Relaxed surfaces of ZrNbC2 (R-3m)

Miller indices refer to the conventional cell with roughly a = 3.2 Å, c = 16.0 Å. A slab's termination, or an adsorbate's site, needn't be the most stable one. Unless it was free, the lattice is the bulk crystal's, which may come from another functional.

A (10-14) slab (8 C, 4 Nb and 4 Zr atoms), relaxed in RPBE:
16
Lattice="3.2556 0 0 0 6.5286 0 0 0 21.9868" pbc="T T F"
C 0 3.366 7.503
C 0 6.496 7.537
Zr 1.628 1.654 7.59
Nb 1.628 4.933 7.707
C 1.628 1.608 9.821
C 1.628 4.957 9.768
Nb 0 0.051 9.881
Zr 0 3.254 9.879
Nb 1.628 1.607 12.105
Zr 1.628 4.932 12.108
C 0 0.05 12.166
C 0 3.23 12.219
Nb 0 3.254 14.279
Zr 0 0.004 14.396
C 1.628 1.691 14.45
C 1.628 4.821 14.483

A (10-14) slab with CO added as an adsorbate (17 C, 8 Nb, 1 O and 8 Zr atoms), relaxed in RPBE with the first 16 atoms held:
34
Lattice="6.5113 0 0 0 6.5286 0 0 0 21.9868" pbc="T T F"
Zr 1.628 1.654 6.34
Zr 4.883 1.654 6.34
C 0 3.366 6.253
C 3.256 3.366 6.253
C 0 6.496 6.287
C 3.256 6.496 6.287
Nb 1.628 4.933 6.457
Nb 4.883 4.933 6.457
C 1.628 4.957 8.518
C 4.883 4.957 8.518
Nb 0 0.051 8.631
Nb 3.256 0.051 8.631
C 1.628 1.608 8.571
C 4.883 1.608 8.571
Zr 0 3.254 8.629
Zr 3.256 3.254 8.629
Nb 1.628 1.609 10.845
Nb 4.884 1.615 10.825
Zr 1.628 4.926 10.837
Zr 4.884 4.944 10.846
C 0.005 0.048 10.899
C 3.251 0.048 10.899
C 3.257 3.235 10.947
C 6.51 3.236 10.947
Nb 3.343 3.2 12.998
Nb 6.424 3.2 12.998
Zr 3.293 0.072 13.113
Zr 6.474 0.072 13.113
C 1.628 1.703 13.212
C 4.884 1.692 13.195
C 4.883 4.805 13.234
C 1.628 4.836 13.509
C 1.63 4.834 14.837
O 1.631 4.838 16.029

A (10-14) slab with CO added as an adsorbate (17 C, 8 Nb, 1 O and 8 Zr atoms), relaxed in RPBE with the first 16 atoms held:
34
Lattice="6.5113 0 0 0 6.5286 0 0 0 21.9868" pbc="T T F"
Zr 1.628 1.654 6.34
Zr 4.883 1.654 6.34
C 0 3.366 6.253
C 3.256 3.366 6.253
C 0 6.496 6.287
C 3.256 6.496 6.287
Nb 1.628 4.933 6.457
Nb 4.883 4.933 6.457
C 1.628 4.957 8.518
C 4.883 4.957 8.518
Nb 0 0.051 8.631
Nb 3.256 0.051 8.631
C 1.628 1.608 8.571
C 4.883 1.608 8.571
Zr 0 3.254 8.629
Zr 3.256 3.254 8.629
Nb 4.884 1.599 10.814
C 0.003 0.047 10.937
C 3.246 0.039 10.905
Nb 1.594 1.61 10.861
Zr 1.614 4.919 10.89
Zr 4.899 4.919 10.871
C 0.003 3.221 10.962
C 3.253 3.229 10.96
Nb 3.316 3.215 13.009
Zr 3.284 0.032 13.121
Nb 6.476 3.193 13.101
Zr 6.489 0.065 13.241
C 1.632 1.673 13.178
C 4.882 1.691 13.245
C 4.823 4.802 13.194
C 1.673 4.855 13.255
C 0.858 4.676 14.442
O 0.566 5.586 15.294
